Relaxed structures from a DFT study of TiCl4 adsorbed on bare Si0.5Ge0.5(100), with buckled dimers (p(2×2))

They can include metastable forms and reference structures, such as a clean host or a free molecule. Learned potentials proposed many of the starting structures, and made any amorphous part.

A slab (Cl4Ge28H16Si28Ti), relaxed in r2SCAN+rVV10 with the first 32 atoms held:
77
Lattice="11.0667 0 0 0 11.0667 0 0 0 31" pbc="T T F"
H 3.598 0.842 5.015
H 9.121 0.841 5.006
H 4.704 1.916 5.021
H 10.257 1.954 5.036
H 0.807 3.582 5.037
H 6.372 3.599 5.017
H 1.93 4.685 5.029
H 7.483 4.721 5.046
H 9.133 6.326 5.044
H 3.584 6.371 5
H 4.724 7.489 5.036
H 10.237 7.505 5.044
H 0.831 9.102 5.049
H 6.342 9.119 5.042
H 1.928 10.234 5.017
H 7.467 10.225 5.018
Ge 2.767 0 5.959
Ge 8.3 0 5.959
Si 0 2.767 5.959
Ge 5.533 2.767 5.959
Ge 2.767 5.533 5.959
Si 8.3 5.533 5.959
Si 0 8.3 5.959
Si 5.533 8.3 5.959
Si 1.383 1.383 7.343
Ge 6.917 1.383 7.343
Si 4.15 4.15 7.343
Ge 9.683 4.15 7.343
Si 1.383 6.917 7.343
Si 6.917 6.917 7.343
Ge 4.15 9.683 7.343
Ge 9.683 9.683 7.343
Si 2.71 2.827 8.673
Si 0.05 5.519 8.703
Ge 5.55 5.517 8.721
Ge 2.77 8.257 8.746
Si 8.244 8.319 8.685
Si 5.53 11.062 8.72
Ge 0.005 0.026 8.765
Ge 8.348 2.728 8.781
Ge 4.074 1.393 9.989
Ge 9.62 6.877 9.969
Si 6.928 4.115 10.062
Si 1.373 4.158 10.147
Si 1.395 9.66 10.063
Si 9.745 1.402 10.221
Ge 4.2 6.911 10.223
Ge 6.893 9.685 10.165
Ge 5.494 2.772 11.406
Si 8.267 5.51 11.358
Ge 11.016 8.276 11.387
Si 2.736 11.037 11.378
Ge 8.31 0.049 11.604
Si 0.056 2.777 11.574
Ge 2.784 5.491 11.633
Si 5.541 8.329 11.646
Si 7.013 6.866 12.821
Si 1.554 1.433 12.876
Ge 9.597 4.16 12.874
Si 9.745 9.692 12.887
Si 4.056 9.753 12.856
Ge 6.969 1.554 13.011
Ge 4.194 4.041 13.034
Ge 1.514 7.102 12.994
Si 4.866 0.718 13.637
Si 10.531 6.192 13.642
Si 0.757 10.463 13.619
Si 6.177 5 14.028
Ge 8.847 7.852 14.118
Ge 3.196 2.276 14.539
Ge 2.424 8.893 14.503
Ge 7.937 3.275 14.583
Cl 6.095 9.064 15.482
Cl 5.604 5.814 16.036
Ti 7.497 7.464 16.274
Cl 8.887 5.686 16.519
Cl 8.208 8.584 18.008

A slab (Cl4Ge28H16Si28Ti), relaxed in r2SCAN+rVV10 with the first 32 atoms held:
77
Lattice="11.0667 0 0 0 11.0667 0 0 0 31" pbc="T T F"
H 3.598 0.842 5.015
H 9.121 0.841 5.006
H 4.704 1.916 5.021
H 10.257 1.954 5.036
H 0.807 3.582 5.037
H 6.372 3.599 5.017
H 1.93 4.685 5.029
H 7.483 4.721 5.046
H 9.133 6.326 5.044
H 3.584 6.371 5
H 4.724 7.489 5.036
H 10.237 7.505 5.044
H 0.831 9.102 5.049
H 6.342 9.119 5.042
H 1.928 10.234 5.017
H 7.467 10.225 5.018
Ge 2.767 0 5.959
Ge 8.3 0 5.959
Si 0 2.767 5.959
Ge 5.533 2.767 5.959
Ge 2.767 5.533 5.959
Si 8.3 5.533 5.959
Si 0 8.3 5.959
Si 5.533 8.3 5.959
Si 1.383 1.383 7.343
Ge 6.917 1.383 7.343
Si 4.15 4.15 7.343
Ge 9.683 4.15 7.343
Si 1.383 6.917 7.343
Si 6.917 6.917 7.343
Ge 4.15 9.683 7.343
Ge 9.683 9.683 7.343
Si 2.714 2.822 8.671
Si 0.033 5.532 8.71
Ge 5.545 5.515 8.722
Ge 2.772 8.261 8.743
Si 8.241 8.322 8.689
Si 5.545 11.044 8.713
Ge 0.01 0.04 8.76
Ge 8.345 2.724 8.784
Ge 4.11 1.39 9.967
Ge 9.624 6.915 9.996
Si 1.419 9.694 10.05
Si 1.355 4.146 10.129
Si 6.962 4.151 10.062
Si 9.725 1.381 10.229
Ge 4.181 6.895 10.224
Ge 6.886 9.671 10.186
Ge 5.553 2.741 11.36
Si 8.254 5.556 11.398
Ge 11.062 8.337 11.378
Si 2.784 11.065 11.368
Si 0.005 2.802 11.558
Ge 2.711 5.503 11.619
Ge 8.346 11.052 11.645
Si 5.548 8.27 11.656
Si 1.396 1.312 12.794
Ge 4.203 4.045 12.903
Ge 9.589 4.195 12.897
Si 7.01 6.86 12.919
Si 4.035 9.666 12.855
Ge 7.011 1.552 13.004
Ge 1.405 7.078 12.991
Si 9.631 9.509 12.986
Si 4.964 0.566 13.61
Si 0.629 10.326 13.632
Si 10.354 6.296 13.662
Si 6.117 4.967 14.037
Ge 3.207 2.127 14.163
Ge 8.658 7.837 14.498
Ge 2.372 8.83 14.507
Ge 7.917 3.284 14.597
Cl 2.027 4.982 15.536
Cl 5.287 5.568 16.002
Ti 3.65 3.575 16.243
Cl 5.505 2.303 16.502
Cl 2.583 2.821 17.991

A slab (Cl4Ge28H16Si28Ti), relaxed in r2SCAN+rVV10 with the first 32 atoms held:
77
Lattice="11.0667 0 0 0 11.0667 0 0 0 31" pbc="T T F"
H 3.598 0.842 5.015
H 9.121 0.841 5.006
H 4.704 1.916 5.021
H 10.257 1.954 5.036
H 0.807 3.582 5.037
H 6.372 3.599 5.017
H 1.93 4.685 5.029
H 7.483 4.721 5.046
H 9.133 6.326 5.044
H 3.584 6.371 5
H 4.724 7.489 5.036
H 10.237 7.505 5.044
H 0.831 9.102 5.049
H 6.342 9.119 5.042
H 1.928 10.234 5.017
H 7.467 10.225 5.018
Ge 2.767 0 5.959
Ge 8.3 0 5.959
Si 0 2.767 5.959
Ge 5.533 2.767 5.959
Ge 2.767 5.533 5.959
Si 8.3 5.533 5.959
Si 0 8.3 5.959
Si 5.533 8.3 5.959
Si 1.383 1.383 7.343
Ge 6.917 1.383 7.343
Si 4.15 4.15 7.343
Ge 9.683 4.15 7.343
Si 1.383 6.917 7.343
Si 6.917 6.917 7.343
Ge 4.15 9.683 7.343
Ge 9.683 9.683 7.343
Si 2.72 2.819 8.671
Si 0.04 5.527 8.7
Ge 5.546 5.511 8.726
Ge 2.761 8.271 8.732
Si 8.266 8.303 8.697
Si 5.553 11.048 8.714
Ge 11.055 0.05 8.752
Ge 8.32 2.744 8.796
Ge 4.114 1.393 9.975
Ge 9.662 6.895 10.015
Si 1.387 9.692 10.024
Si 1.362 4.154 10.121
Si 6.931 4.154 10.111
Si 9.703 1.393 10.225
Ge 4.181 6.91 10.198
Ge 6.923 9.681 10.173
Si 2.752 11.048 11.296
Ge 5.536 2.733 11.422
Si 8.27 5.548 11.418
Ge 0.001 8.331 11.374
Si 11.062 2.821 11.536
Ge 2.711 5.536 11.605
Si 5.564 8.276 11.605
Ge 8.357 11.062 11.669
Si 1.393 1.309 12.71
Si 4.048 9.709 12.727
Ge 9.577 4.166 12.932
Si 7.065 6.951 12.913
Si 9.722 9.514 12.937
Ge 6.943 1.502 13.03
Ge 4.236 4.189 12.977
Ge 1.337 7.03 13.012
Si 6.35 4.904 13.718
Si 10.291 6.279 13.684
Si 5.023 0.386 13.905
Ge 3.304 2.115 13.897
Si 0.548 10.546 13.866
Ge 2.406 8.924 14.293
Ge 8.697 7.919 14.509
Ge 7.901 3.234 14.599
Cl 0.061 0.027 15.969
Cl 5.045 10.822 15.98
Cl 2.669 2.065 16.159
Ti 2.463 10.633 16.174
Cl 2.627 9.457 18.017

A slab (Cl4Ge28H16Si28Ti), relaxed in r2SCAN+rVV10 with the first 32 atoms held:
77
Lattice="11.0667 0 0 0 11.0667 0 0 0 31" pbc="T T F"
H 3.598 0.842 5.015
H 9.121 0.841 5.006
H 4.704 1.916 5.021
H 10.257 1.954 5.036
H 0.807 3.582 5.037
H 6.372 3.599 5.017
H 1.93 4.685 5.029
H 7.483 4.721 5.046
H 9.133 6.326 5.044
H 3.584 6.371 5
H 4.724 7.489 5.036
H 10.237 7.505 5.044
H 0.831 9.102 5.049
H 6.342 9.119 5.042
H 1.928 10.234 5.017
H 7.467 10.225 5.018
Ge 2.767 0 5.959
Ge 8.3 0 5.959
Si 0 2.767 5.959
Ge 5.533 2.767 5.959
Ge 2.767 5.533 5.959
Si 8.3 5.533 5.959
Si 0 8.3 5.959
Si 5.533 8.3 5.959
Si 1.383 1.383 7.343
Ge 6.917 1.383 7.343
Si 4.15 4.15 7.343
Ge 9.683 4.15 7.343
Si 1.383 6.917 7.343
Si 6.917 6.917 7.343
Ge 4.15 9.683 7.343
Ge 9.683 9.683 7.343
Si 2.712 2.823 8.675
Si 0.043 5.516 8.706
Ge 5.549 5.519 8.722
Ge 2.768 8.264 8.74
Si 8.247 8.311 8.689
Si 5.538 11.053 8.714
Ge 0.001 0.04 8.753
Ge 8.349 2.73 8.792
Ge 4.094 1.386 9.978
Ge 9.635 6.893 9.987
Si 1.402 9.694 10.037
Si 1.355 4.139 10.147
Si 6.946 4.146 10.071
Si 9.737 1.386 10.234
Ge 4.179 6.899 10.22
Ge 6.895 9.678 10.171
Ge 0.016 8.291 11.344
Ge 5.527 2.754 11.376
Si 8.313 5.498 11.396
Si 2.75 11.05 11.363
Ge 8.318 0.016 11.637
Si 0.035 2.762 11.593
Ge 2.739 5.497 11.623
Si 5.52 8.324 11.636
Si 6.986 6.852 12.834
Si 1.537 1.391 12.869
Ge 9.583 4.146 12.912
Ge 1.396 7.076 12.947
Si 9.769 9.619 12.888
Si 4.024 9.725 12.856
Ge 6.955 1.54 13.026
Ge 4.145 3.986 12.953
Si 4.84 0.693 13.64
Si 0.774 10.396 13.635
Si 6.146 4.909 13.938
Si 10.646 5.972 14.034
Ge 8.931 7.739 14.114
Ge 3.175 2.26 14.525
Ge 2.408 8.801 14.483
Ge 7.923 3.253 14.612
Ti 7.037 7.461 15.704
Cl 6.155 9.456 15.792
Cl 5.38 5.743 15.909
Cl 0.069 5.46 15.987
Cl 8.18 7.074 17.515

A slab (Cl4Ge28H16Si28Ti), relaxed in r2SCAN+rVV10 with the first 32 atoms held:
77
Lattice="11.0667 0 0 0 11.0667 0 0 0 31" pbc="T T F"
H 3.598 0.842 5.015
H 9.121 0.841 5.006
H 4.704 1.916 5.021
H 10.257 1.954 5.036
H 0.807 3.582 5.037
H 6.372 3.599 5.017
H 1.93 4.685 5.029
H 7.483 4.721 5.046
H 9.133 6.326 5.044
H 3.584 6.371 5
H 4.724 7.489 5.036
H 10.237 7.505 5.044
H 0.831 9.102 5.049
H 6.342 9.119 5.042
H 1.928 10.234 5.017
H 7.467 10.225 5.018
Ge 2.767 0 5.959
Ge 8.3 0 5.959
Si 0 2.767 5.959
Ge 5.533 2.767 5.959
Ge 2.767 5.533 5.959
Si 8.3 5.533 5.959
Si 0 8.3 5.959
Si 5.533 8.3 5.959
Si 1.383 1.383 7.343
Ge 6.917 1.383 7.343
Si 4.15 4.15 7.343
Ge 9.683 4.15 7.343
Si 1.383 6.917 7.343
Si 6.917 6.917 7.343
Ge 4.15 9.683 7.343
Ge 9.683 9.683 7.343
Si 2.715 2.832 8.674
Si 0.041 5.532 8.703
Ge 5.546 5.512 8.717
Ge 2.772 8.247 8.74
Si 8.261 8.31 8.7
Si 5.554 11.048 8.707
Ge 11.057 0.042 8.756
Ge 8.33 2.733 8.798
Ge 4.13 1.41 9.949
Ge 9.651 6.891 10.015
Si 1.395 9.675 10.014
Si 1.354 4.168 10.138
Si 6.933 4.156 10.084
Si 9.715 1.389 10.244
Ge 4.182 6.879 10.229
Ge 6.903 9.677 10.177
Si 2.771 11.056 11.254
Ge 5.525 2.761 11.396
Si 8.258 5.547 11.404
Ge 11.056 8.34 11.391
Si 0.009 2.826 11.556
Si 5.575 8.248 11.623
Ge 8.322 0.003 11.677
Ge 2.736 5.484 11.678
Si 1.481 1.329 12.681
Si 4.057 9.725 12.69
Ge 9.549 4.163 12.934
Si 7.023 6.856 12.911
Ge 6.952 1.597 13.005
Ge 4.245 4.055 13.03
Ge 1.354 7.05 13.047
Si 9.668 9.509 12.95
Si 10.27 6.298 13.72
Si 5 0.441 13.825
Si 0.514 10.601 13.802
Si 6.137 5.036 14.171
Ge 3.174 2.128 14.26
Ge 2.357 8.993 14.272
Ge 8.633 7.897 14.488
Ge 7.887 3.269 14.657
Ti 2.811 0.084 15.77
Cl 0.323 0.269 15.873
Cl 5.226 10.685 15.869
Cl 5.465 5.781 16.007
Cl 2.831 0.419 17.942

A slab (Cl4Ge28H16Si28Ti, net moment 1 μB), relaxed in r2SCAN+rVV10 with the first 32 atoms held:
77
Lattice="11.0667 0 0 0 11.0667 0 0 0 31" pbc="T T F"
H 3.598 0.842 5.015
H 9.121 0.841 5.006
H 4.704 1.916 5.021
H 10.257 1.954 5.036
H 0.807 3.582 5.037
H 6.372 3.599 5.017
H 1.93 4.685 5.029
H 7.483 4.721 5.046
H 9.133 6.326 5.044
H 3.584 6.371 5
H 4.724 7.489 5.036
H 10.237 7.505 5.044
H 0.831 9.102 5.049
H 6.342 9.119 5.042
H 1.928 10.234 5.017
H 7.467 10.225 5.018
Ge 2.767 0 5.959
Ge 8.3 0 5.959
Si 0 2.767 5.959
Ge 5.533 2.767 5.959
Ge 2.767 5.533 5.959
Si 8.3 5.533 5.959
Si 0 8.3 5.959
Si 5.533 8.3 5.959
Si 1.383 1.383 7.343
Ge 6.917 1.383 7.343
Si 4.15 4.15 7.343
Ge 9.683 4.15 7.343
Si 1.383 6.917 7.343
Si 6.917 6.917 7.343
Ge 4.15 9.683 7.343
Ge 9.683 9.683 7.343
Si 2.72 2.82 8.672
Si 0.041 5.524 8.701
Ge 5.546 5.511 8.725
Ge 2.761 8.271 8.733
Si 8.265 8.303 8.695
Si 5.552 11.048 8.711
Ge 11.058 0.048 8.754
Ge 8.322 2.743 8.797
Ge 4.111 1.389 9.97
Ge 9.661 6.892 10.013
Si 1.39 9.691 10.029
Si 1.361 4.15 10.128
Si 6.931 4.155 10.108
Si 9.707 1.393 10.226
Ge 4.182 6.909 10.199
Ge 6.918 9.68 10.166
Si 2.755 11.05 11.3
Ge 5.533 2.734 11.411
Si 8.269 5.549 11.415
Ge 11.062 8.329 11.373
Si 0.003 2.812 11.549
Ge 2.717 5.531 11.608
Si 5.565 8.276 11.605
Ge 8.352 11.058 11.656
Si 1.396 1.294 12.731
Si 4.052 9.71 12.726
Ge 9.583 4.174 12.928
Si 7.059 6.946 12.91
Si 9.707 9.515 12.93
Ge 6.953 1.514 13.012
Ge 4.238 4.176 12.976
Ge 1.343 7.029 13.007
Si 6.344 4.901 13.714
Si 10.293 6.287 13.701
Si 5.045 0.385 13.889
Ge 3.307 2.105 13.922
Si 0.553 10.504 13.859
Ge 2.394 8.904 14.273
Ge 8.686 7.923 14.503
Ge 7.905 3.237 14.597
Cl 5.162 10.8 15.961
Cl 0.151 10.995 15.98
Cl 2.726 2.055 16.191
Ti 2.61 10.614 16.258
Cl 2.709 9.577 18.187
